Relaxed surfaces of V4SP3 (P63/mmc)

Miller indices refer to the conventional cell with roughly a = 6.4 Å, c = 6.0 Å. A slab's termination, or an adsorbate's site, needn't be the most stable one. Unless it was free, the lattice is the bulk crystal's, which may come from another functional.

A (10-10) slab (12 P, 4 S and 16 V atoms), relaxed in RPBE with the first 12 atoms held:
32
Lattice="6.2583 0 0 0 6.3329 0 0 0 24.6151" pbc="T T F"
V 0 1.582 10.937
V 3.129 1.582 10.937
V 0 4.749 10.937
V 3.129 4.749 10.937
P 1.565 6.331 11.849
S 1.565 3.165 11.851
P 4.694 1.583 12.764
P 4.694 4.747 12.764
V 0 3.165 13.679
V 3.129 3.165 13.679
V 0 6.331 13.679
V 3.129 6.331 13.679
P 4.694 1.579 7.235
P 4.694 4.752 7.235
V 3.208 3.165 8.298
V 6.179 3.165 8.298
V 3.221 6.332 8.329
V 6.167 6.332 8.329
P 1.565 1.577 9.02
P 1.565 4.754 9.02
P 4.694 3.165 10.058
S 4.694 6.332 10.053
P 1.565 1.581 14.55
P 1.565 4.749 14.55
S 4.694 3.165 15.635
P 4.694 6.331 15.588
V 0.082 1.6 16.291
V 3.047 1.6 16.291
V 0.082 4.729 16.291
V 3.047 4.729 16.291
P 1.565 3.165 17.38
S 1.565 6.331 17.412

A (10-10) slab with H added as an adsorbate (1 H, 12 P, 4 S and 16 V atoms), relaxed in RPBE with the first 22 atoms held:
33
Lattice="6.2583 0 0 0 6.3329 0 0 0 24.6151" pbc="T T F"
P 1.565 3.165 5.985
S 1.565 6.331 5.953
V 0.082 1.6 7.075
V 3.047 1.6 7.075
V 0.082 4.729 7.075
V 3.047 4.729 7.075
S 4.694 3.165 7.73
P 4.694 6.331 7.777
P 1.565 1.581 8.815
P 1.565 4.749 8.815
V 0 3.165 9.686
V 3.129 3.165 9.686
V 0 6.331 9.686
V 3.129 6.331 9.686
P 4.694 1.583 10.601
P 4.694 4.747 10.601
S 1.565 3.165 11.514
P 1.565 6.331 11.516
V 0 1.582 12.428
V 3.129 1.582 12.428
V 0 4.749 12.428
V 3.129 4.749 12.428
P 4.694 3.164 13.302
S 4.694 6.331 13.306
P 1.565 4.759 14.342
P 1.565 1.579 14.351
V 3.193 3.205 15.046
V 6.195 3.205 15.046
V 3.206 6.299 15.016
V 6.181 6.299 15.016
P 4.694 1.588 16.13
P 4.694 4.752 16.14
H 4.694 1.573 17.559

A (10-10) slab with H added as an adsorbate (1 H, 12 P, 4 S and 16 V atoms), relaxed in RPBE with the first 22 atoms held:
33
Lattice="6.2583 0 0 0 6.3329 0 0 0 24.6151" pbc="T T F"
P 4.694 1.579 5.985
P 4.694 4.752 5.985
V 3.208 3.165 7.048
V 6.179 3.165 7.048
V 3.221 6.332 7.079
V 6.167 6.332 7.079
P 1.565 1.577 7.77
P 1.565 4.754 7.77
P 4.694 3.165 8.808
S 4.694 6.332 8.803
V 0 1.582 9.687
V 3.129 1.582 9.687
V 0 4.749 9.687
V 3.129 4.749 9.687
S 1.565 3.165 10.601
P 1.565 6.331 10.599
P 4.694 1.583 11.514
P 4.694 4.747 11.514
V 0 3.165 12.429
V 3.129 3.165 12.429
V 0 6.331 12.429
V 3.129 6.331 12.429
P 1.565 1.579 13.301
P 1.565 4.751 13.301
P 4.694 6.332 14.321
S 4.694 3.165 14.384
V 0.067 1.543 15.03
V 3.062 1.543 15.03
V 0.067 4.787 15.03
V 3.062 4.787 15.03
P 1.565 3.165 16.118
S 1.565 6.332 16.168
H 1.565 3.165 17.55
